Relaxed structures from a DFT study of these cases:
- N in place of one Co atom 0.1 Å below the Co/Si-terminated CoSi(100) surface
- N in place of one Co atom 0.9 Å below the Co/Si-terminated CoSi(100) surface
- N in place of one Co atom 3.0 Å below the Co/Si-terminated CoSi(100) surface
- N in place of one Co atom 4.3 Å below the Co/Si-terminated CoSi(100) surface

They can include metastable forms, forms that only their symmetry keeps from distorting, and reference structures, such as a clean host or a free molecule. Many lattices were held, and may come from another functional. Learned potentials proposed many of the starting structures, and made any amorphous part.

A slab (39 Co, 1 N and 40 Si atoms), relaxed in rev-vdW-DF2 with the first 24 atoms held:
80
Lattice="8.833 0 0 0 8.833 0 0 0 23.3" pbc="T T F"
Co 3.776 1.568 5.5
Co 8.193 1.568 5.5
Co 3.776 5.985 5.5
Co 8.193 5.985 5.5
Si 2.903 3.722 5.555
Si 7.319 3.722 5.555
Si 2.903 8.139 5.555
Si 7.319 8.139 5.555
Si 1.514 1.514 6.374
Si 5.93 1.514 6.374
Co 0.64 3.776 6.428
Co 5.056 3.776 6.428
Si 1.514 5.93 6.374
Si 5.93 5.93 6.374
Co 0.64 8.193 6.428
Co 5.056 8.193 6.428
Co 2.848 2.848 7.708
Co 7.265 2.848 7.708
Co 2.848 7.265 7.708
Co 7.265 7.265 7.708
Si 3.722 0.695 7.763
Si 8.139 0.695 7.763
Si 3.722 5.111 7.763
Si 8.139 5.111 7.763
Co 1.578 0.633 8.636
Co 5.989 0.632 8.63
Si 0.69 2.892 8.563
Si 5.102 2.892 8.566
Co 1.578 5.046 8.633
Co 5.992 5.049 8.632
Si 0.689 7.309 8.563
Si 5.103 7.31 8.565
Co 3.771 1.555 9.929
Co 8.199 1.554 9.914
Co 3.777 5.976 9.922
Co 8.198 5.97 9.919
Si 2.905 3.708 9.981
Si 7.323 3.711 9.966
Si 2.901 8.128 9.979
Si 7.314 8.124 9.964
Si 1.519 1.511 10.799
Si 5.924 1.505 10.781
Co 0.647 3.765 10.825
Co 5.059 3.762 10.83
Si 1.517 5.917 10.786
Si 5.931 5.921 10.783
Co 0.641 8.171 10.819
Co 5.048 8.179 10.84
Co 7.265 2.836 12.1
Co 2.832 7.241 12.135
Co 7.257 7.252 12.109
Si 3.72 0.677 12.216
Si 8.129 0.663 12.161
Co 2.862 2.857 12.156
Si 3.736 5.104 12.19
Si 8.154 5.081 12.202
Co 1.566 0.633 13.005
Co 5.983 0.642 13.006
Si 0.701 2.89 12.995
Si 5.146 2.921 13.012
Co 5.997 5.092 13.008
Si 0.677 7.301 12.967
Si 5.1 7.302 13.002
Co 1.579 5.012 13.068
Co 3.828 1.596 14.347
Co 8.159 1.585 14.26
Co 8.18 5.957 14.323
Co 3.718 5.965 14.363
Si 7.424 3.745 14.473
Si 2.95 3.808 14.53
Si 7.282 8.133 14.53
Si 2.883 8.188 14.586
Co 5.228 3.79 15.12
Si 1.515 6.12 15.135
Co 0.625 8.176 15.084
Co 5.092 8.192 15.097
Si 1.299 1.439 15.245
Si 5.979 1.555 15.176
Si 5.917 6.027 15.173
N 2.528 2.546 15.635

A slab (39 Co, 1 N and 40 Si atoms), relaxed in rev-vdW-DF2 with the first 24 atoms held:
80
Lattice="8.833 0 0 0 8.833 0 0 0 23.3" pbc="T T F"
Co 3.776 1.568 5.5
Co 8.193 1.568 5.5
Co 3.776 5.985 5.5
Co 8.193 5.985 5.5
Si 2.903 3.722 5.555
Si 7.319 3.722 5.555
Si 2.903 8.139 5.555
Si 7.319 8.139 5.555
Si 1.514 1.514 6.374
Si 5.93 1.514 6.374
Co 0.64 3.776 6.428
Co 5.056 3.776 6.428
Si 1.514 5.93 6.374
Si 5.93 5.93 6.374
Co 0.64 8.193 6.428
Co 5.056 8.193 6.428
Co 2.848 2.848 7.708
Co 7.265 2.848 7.708
Co 2.848 7.265 7.708
Co 7.265 7.265 7.708
Si 3.722 0.695 7.763
Si 8.139 0.695 7.763
Si 3.722 5.111 7.763
Si 8.139 5.111 7.763
Co 1.577 0.633 8.633
Co 5.99 0.631 8.63
Si 0.691 2.892 8.567
Si 5.102 2.893 8.566
Co 1.578 5.046 8.632
Co 5.992 5.047 8.632
Si 0.693 7.308 8.562
Si 5.101 7.31 8.565
Co 3.774 1.559 9.922
Co 8.201 1.553 9.918
Co 3.773 5.977 9.922
Co 8.199 5.968 9.918
Si 2.899 3.704 9.981
Si 7.319 3.704 9.971
Si 2.907 8.142 9.987
Si 7.317 8.124 9.963
Si 1.524 1.499 10.802
Si 5.923 1.504 10.779
Co 0.65 3.752 10.84
Co 5.05 3.751 10.84
Si 1.52 5.914 10.79
Si 5.927 5.917 10.777
Co 0.645 8.166 10.821
Co 5.05 8.187 10.835
Co 7.248 2.824 12.113
Co 2.84 7.26 12.133
Co 7.25 7.253 12.103
Si 8.136 0.661 12.163
Co 2.871 2.831 12.166
Si 3.735 5.104 12.178
Si 8.135 5.076 12.171
Si 3.751 0.713 12.294
Co 1.574 0.624 13.019
Co 5.982 0.647 13.007
Si 0.702 2.873 13.007
Co 1.591 5.032 13.016
Co 5.989 5.058 12.983
Si 0.687 7.3 12.978
Si 5.102 7.306 12.987
Si 5.064 2.842 13.053
Co 8.113 1.542 14.269
Co 3.723 5.955 14.322
Co 8.153 5.982 14.266
Si 3.035 3.708 14.492
Si 7.325 3.724 14.461
Si 7.287 8.141 14.515
Si 2.872 8.12 14.555
Si 5.811 1.582 15.122
Co 5.192 3.805 15.128
Co 0.602 3.866 15.113
Si 5.906 6.024 15.139
Co 0.645 8.151 15.116
Co 5.062 8.188 15.083
Si 1.325 1.424 15.192
Si 1.485 6.007 15.152
N 2.148 2.828 15.712

A slab (39 Co, 1 N and 40 Si atoms), relaxed in rev-vdW-DF2 with the first 24 atoms held:
80
Lattice="8.833 0 0 0 8.833 0 0 0 23.3" pbc="T T F"
Co 3.776 1.568 5.5
Co 8.193 1.568 5.5
Co 3.776 5.985 5.5
Co 8.193 5.985 5.5
Si 2.903 3.722 5.555
Si 7.319 3.722 5.555
Si 2.903 8.139 5.555
Si 7.319 8.139 5.555
Si 1.514 1.514 6.374
Si 5.93 1.514 6.374
Co 0.64 3.776 6.428
Co 5.056 3.776 6.428
Si 1.514 5.93 6.374
Si 5.93 5.93 6.374
Co 0.64 8.193 6.428
Co 5.056 8.193 6.428
Co 2.848 2.848 7.708
Co 7.265 2.848 7.708
Co 2.848 7.265 7.708
Co 7.265 7.265 7.708
Si 3.722 0.695 7.763
Si 8.139 0.695 7.763
Si 3.722 5.111 7.763
Si 8.139 5.111 7.763
Co 1.579 0.624 8.633
Co 5.993 0.626 8.634
Si 0.693 2.89 8.568
Si 5.109 2.897 8.559
Co 1.577 5.047 8.632
Co 5.992 5.051 8.633
Si 0.693 7.305 8.569
Si 5.099 7.315 8.573
Co 8.209 1.549 9.92
Co 3.794 1.567 9.89
Co 3.777 5.976 9.925
Co 8.195 5.964 9.92
Si 2.908 3.702 9.964
Si 7.324 3.701 9.97
Si 7.315 8.124 9.974
Si 2.918 8.151 10.014
Si 1.545 1.475 10.798
Si 5.91 1.505 10.786
Co 0.653 3.745 10.838
Co 5.063 3.757 10.827
Si 1.523 5.913 10.79
Si 5.927 5.916 10.782
Co 0.647 8.144 10.827
Co 5.04 8.208 10.853
Co 2.879 2.821 12.111
Co 7.269 2.812 12.108
Co 7.245 7.243 12.111
Si 8.156 0.654 12.156
Si 3.726 5.081 12.183
Si 8.137 5.061 12.179
Co 2.849 7.249 12.154
Si 3.758 0.751 12.652
Co 1.527 0.562 12.997
Co 6.024 0.659 13.006
Si 0.749 2.824 12.987
Si 5.078 2.867 13.026
Co 1.563 5.032 13.01
Co 6.002 5.045 13.008
Si 0.652 7.237 13.004
Si 5.1 7.297 12.959
Co 8.184 1.502 14.285
Co 3.763 5.948 14.305
Co 8.083 5.905 14.323
N 3.11 0.699 14.496
Si 2.978 3.734 14.482
Si 7.389 3.654 14.487
Si 7.224 8.128 14.524
Si 2.653 7.811 14.65
Co 4.974 8.297 14.991
Si 5.936 1.641 15.123
Co 0.814 3.555 15.122
Co 5.145 3.815 15.087
Si 5.871 6.067 15.158
Co 0.533 8.008 15.182
Si 1.484 1.32 15.262
Si 1.354 5.8 15.253

A slab (39 Co, 1 N and 40 Si atoms), relaxed in rev-vdW-DF2 with the first 24 atoms held:
80
Lattice="8.833 0 0 0 8.833 0 0 0 23.3" pbc="T T F"
Co 3.776 1.568 5.5
Co 8.193 1.568 5.5
Co 3.776 5.985 5.5
Co 8.193 5.985 5.5
Si 2.903 3.722 5.555
Si 7.319 3.722 5.555
Si 2.903 8.139 5.555
Si 7.319 8.139 5.555
Si 1.514 1.514 6.374
Si 5.93 1.514 6.374
Co 0.64 3.776 6.428
Co 5.056 3.776 6.428
Si 1.514 5.93 6.374
Si 5.93 5.93 6.374
Co 0.64 8.193 6.428
Co 5.056 8.193 6.428
Co 2.848 2.848 7.708
Co 7.265 2.848 7.708
Co 2.848 7.265 7.708
Co 7.265 7.265 7.708
Si 3.722 0.695 7.763
Si 8.139 0.695 7.763
Si 3.722 5.111 7.763
Si 8.139 5.111 7.763
Co 1.574 0.629 8.641
Co 6 0.62 8.636
Si 0.686 2.899 8.56
Si 5.108 2.893 8.563
Co 1.568 5.059 8.636
Co 5.998 5.052 8.639
Si 0.678 7.321 8.57
Si 5.11 7.304 8.56
Co 3.796 1.543 9.919
Co 8.2 1.568 9.918
Co 3.79 5.976 9.913
Co 8.177 5.994 9.936
Si 2.905 3.71 9.959
Si 7.314 3.709 9.964
Si 2.912 8.128 9.964
Si 7.283 8.096 10.049
Si 1.526 1.513 10.773
Si 5.947 1.492 10.793
Co 0.639 3.781 10.814
Co 5.053 3.753 10.819
Si 1.495 5.952 10.778
Si 5.989 5.952 10.827
Co 0.589 8.196 10.87
Co 5.086 8.154 10.861
Co 2.844 2.836 12.108
Co 7.262 2.87 12.107
Si 8.09 5.152 12.147
Co 2.854 7.258 12.09
Si 3.761 0.667 12.195
Si 8.195 0.76 12.211
Si 3.701 5.069 12.155
Si 5.224 7.167 12.904
Co 1.605 0.684 13.009
Co 6.076 0.653 13.003
Si 5.103 2.853 12.982
Si 0.689 2.952 12.974
Co 5.974 4.979 12.985
Co 1.555 5.122 12.99
Si 0.742 7.364 13.009
N 6.662 7.74 13.804
Co 3.748 5.986 14.244
Co 8.017 6.151 14.222
Co 3.718 1.558 14.31
Co 8.172 1.668 14.348
Si 2.872 3.76 14.484
Si 2.94 8.133 14.505
Si 7.267 3.801 14.585
Co 5.034 3.716 15.125
Co 0.652 3.888 15.063
Co 5.142 8.144 15.058
Co 0.754 8.279 15.108
Si 5.856 1.605 15.209
Si 1.501 1.682 15.153
Si 1.435 6.062 15.153
Si 7.408 8.477 15.247
Si 5.787 5.842 15.287

A slab (39 Co, 1 N and 40 Si atoms), relaxed in rev-vdW-DF2 with the first 24 atoms held:
80
Lattice="8.833 0 0 0 8.833 0 0 0 23.3" pbc="T T F"
Co 3.776 1.568 5.5
Co 8.193 1.568 5.5
Co 3.776 5.985 5.5
Co 8.193 5.985 5.5
Si 2.903 3.722 5.555
Si 7.319 3.722 5.555
Si 2.903 8.139 5.555
Si 7.319 8.139 5.555
Si 1.514 1.514 6.374
Si 5.93 1.514 6.374
Co 0.64 3.776 6.428
Co 5.056 3.776 6.428
Si 1.514 5.93 6.374
Si 5.93 5.93 6.374
Co 0.64 8.193 6.428
Co 5.056 8.193 6.428
Co 2.848 2.848 7.708
Co 7.265 2.848 7.708
Co 2.848 7.265 7.708
Co 7.265 7.265 7.708
Si 3.722 0.695 7.763
Si 8.139 0.695 7.763
Si 3.722 5.111 7.763
Si 8.139 5.111 7.763
Co 1.573 0.641 8.634
Co 5.991 0.63 8.626
Si 0.679 2.891 8.567
Si 5.109 2.898 8.566
Co 1.568 5.056 8.634
Co 6.005 5.052 8.647
Si 0.684 7.323 8.568
Si 5.11 7.309 8.558
Co 8.186 1.533 9.938
Co 3.793 1.559 9.917
Co 3.795 5.986 9.906
Co 8.18 5.992 9.935
Si 2.909 3.719 9.964
Si 7.313 3.688 9.978
Si 2.917 8.142 9.954
Si 7.292 8.094 10.01
Si 1.514 1.521 10.782
Si 5.944 1.495 10.799
Co 0.642 3.767 10.807
Co 5.063 3.776 10.829
Si 1.501 5.958 10.768
Si 5.986 5.982 10.829
Co 0.627 8.211 10.835
Co 5.075 8.181 10.851
Co 7.263 2.825 12.133
Co 2.835 2.863 12.112
Si 8.103 5.111 12.12
Co 2.875 7.274 12.074
Si 3.733 0.696 12.195
Si 3.738 5.122 12.156
Si 8.123 0.562 12.331
Co 1.572 0.7 13.016
Si 0.679 2.948 12.975
Si 5.087 2.919 12.999
Co 6.004 5.04 12.994
Co 1.578 5.127 12.978
Si 5.477 7.3 12.953
Si 0.815 7.361 12.988
Co 5.918 0.759 13.06
N 7.238 7.891 13.182
Co 3.772 6.051 14.228
Co 8.123 6.132 14.168
Co 3.689 1.623 14.326
Co 8.161 1.692 14.374
Si 2.937 8.172 14.446
Si 2.89 3.818 14.497
Si 7.285 3.827 14.586
Si 7.336 8.352 14.958
Co 5.066 3.82 15.131
Co 0.67 3.917 15.06
Si 1.483 6.08 15.147
Co 5.079 8.209 15.118
Co 0.749 8.29 15.117
Si 5.84 1.639 15.219
Si 1.479 1.704 15.167
Si 5.866 6.002 15.191

A slab (39 Co, 1 N and 40 Si atoms), relaxed in rev-vdW-DF2 with the first 24 atoms held:
80
Lattice="8.833 0 0 0 8.833 0 0 0 23.3" pbc="T T F"
Co 3.776 1.568 5.5
Co 8.193 1.568 5.5
Co 3.776 5.985 5.5
Co 8.193 5.985 5.5
Si 2.903 3.722 5.555
Si 7.319 3.722 5.555
Si 2.903 8.139 5.555
Si 7.319 8.139 5.555
Si 1.514 1.514 6.374
Si 5.93 1.514 6.374
Co 0.64 3.776 6.428
Co 5.056 3.776 6.428
Si 1.514 5.93 6.374
Si 5.93 5.93 6.374
Co 0.64 8.193 6.428
Co 5.056 8.193 6.428
Co 2.848 2.848 7.708
Co 7.265 2.848 7.708
Co 2.848 7.265 7.708
Co 7.265 7.265 7.708
Si 3.722 0.695 7.763
Si 8.139 0.695 7.763
Si 3.722 5.111 7.763
Si 8.139 5.111 7.763
Si 5.13 7.263 8.437
Co 6.022 0.679 8.635
Si 0.678 2.884 8.569
Si 5.092 2.886 8.575
Co 1.542 5.041 8.618
Co 5.978 5.027 8.609
Si 0.698 7.312 8.596
Co 1.597 0.606 8.672
Co 3.752 1.554 9.943
Co 8.175 1.572 9.925
Co 3.544 5.878 9.925
Co 8.116 6.003 9.935
Si 2.829 3.678 9.995
Si 7.258 3.704 9.987
Si 7.349 8.175 9.981
Si 3.094 8.154 10.124
N 4.793 7.365 10.158
Si 1.469 1.505 10.811
Si 5.845 1.466 10.823
Co 0.569 3.769 10.848
Co 5.003 3.793 10.834
Si 1.421 5.933 10.817
Si 5.851 5.988 10.759
Co 0.62 8.195 10.869
Co 2.771 2.838 12.147
Co 7.178 2.858 12.14
Co 7.199 7.301 12.136
Si 3.702 0.638 12.187
Si 8.069 0.69 12.202
Si 3.631 5.104 12.212
Si 8.064 5.116 12.207
Co 2.731 7.268 12.213
Co 5.912 0.663 13.015
Si 0.618 2.915 13.015
Si 5.034 2.94 12.997
Co 5.884 5.155 12.978
Si 0.593 7.347 13.048
Si 5.004 7.395 13.022
Co 1.502 0.675 13.051
Co 1.488 5.09 13.051
Co 3.661 1.597 14.313
Co 8.06 1.599 14.322
Co 3.633 6.015 14.342
Co 8.055 6.003 14.336
Si 7.225 3.777 14.524
Si 7.235 8.182 14.54
Si 2.81 3.758 14.553
Si 2.812 8.194 14.594
Co 0.595 3.814 15.128
Co 5.015 3.844 15.09
Si 1.397 1.619 15.191
Si 5.815 1.648 15.175
Si 1.381 6.036 15.204
Si 5.803 6.052 15.169
Co 0.594 8.24 15.154
Co 5.025 8.257 15.152

A slab (39 Co, 1 N and 40 Si atoms), relaxed in rev-vdW-DF2 with the first 24 atoms held:
80
Lattice="8.833 0 0 0 8.833 0 0 0 23.3" pbc="T T F"
Co 3.776 1.568 5.5
Co 8.193 1.568 5.5
Co 3.776 5.985 5.5
Co 8.193 5.985 5.5
Si 2.903 3.722 5.555
Si 7.319 3.722 5.555
Si 2.903 8.139 5.555
Si 7.319 8.139 5.555
Si 1.514 1.514 6.374
Si 5.93 1.514 6.374
Co 0.64 3.776 6.428
Co 5.056 3.776 6.428
Si 1.514 5.93 6.374
Si 5.93 5.93 6.374
Co 0.64 8.193 6.428
Co 5.056 8.193 6.428
Co 2.848 2.848 7.708
Co 7.265 2.848 7.708
Co 2.848 7.265 7.708
Co 7.265 7.265 7.708
Si 3.722 0.695 7.763
Si 8.139 0.695 7.763
Si 3.722 5.111 7.763
Si 8.139 5.111 7.763
Si 0.69 2.89 8.566
Si 5.108 2.898 8.554
Co 5.995 5.041 8.611
Co 1.563 5.05 8.611
Si 0.692 7.328 8.579
Si 5.104 7.306 8.566
Co 1.617 0.626 8.665
Co 5.981 0.607 8.679
Co 3.776 1.619 9.9
Co 8.199 1.571 9.916
Co 3.774 5.944 9.886
Co 8.168 5.976 9.911
Si 2.867 3.726 9.968
Si 7.298 3.711 9.974
Si 7.326 8.152 9.983
Si 3.04 8.128 10.082
Si 1.453 5.897 10.747
Si 1.521 1.514 10.807
Si 5.908 1.517 10.805
Co 0.609 3.77 10.834
Co 5.04 3.789 10.825
Si 5.927 5.918 10.753
Co 0.654 8.214 10.827
N 4.035 8.152 11.646
Co 2.796 2.917 12.137
Co 7.24 2.898 12.139
Co 7.24 7.3 12.085
Si 8.143 0.728 12.187
Si 3.825 0.945 12.23
Si 3.682 5.091 12.212
Si 8.115 5.126 12.206
Co 2.587 7.09 12.173
Si 5.136 7.454 12.89
Co 1.547 0.712 13.046
Si 0.656 2.938 13.028
Si 5.115 3.011 13.049
Co 5.935 5.174 12.986
Co 6.059 0.792 13.058
Co 1.509 5.08 13.093
Si 0.585 7.391 13.053
Co 3.684 1.657 14.348
Co 8.091 6.039 14.327
Co 3.702 6.085 14.28
Co 8.118 1.656 14.352
Si 7.284 8.226 14.543
Si 2.856 3.828 14.59
Si 7.277 3.817 14.564
Si 2.816 8.219 14.591
Co 5.036 8.313 15
Co 5.058 3.906 15.124
Si 5.838 6.123 15.143
Si 1.438 1.641 15.214
Si 5.845 1.703 15.218
Co 0.643 3.845 15.159
Si 1.425 6.074 15.206
Co 0.624 8.272 15.168
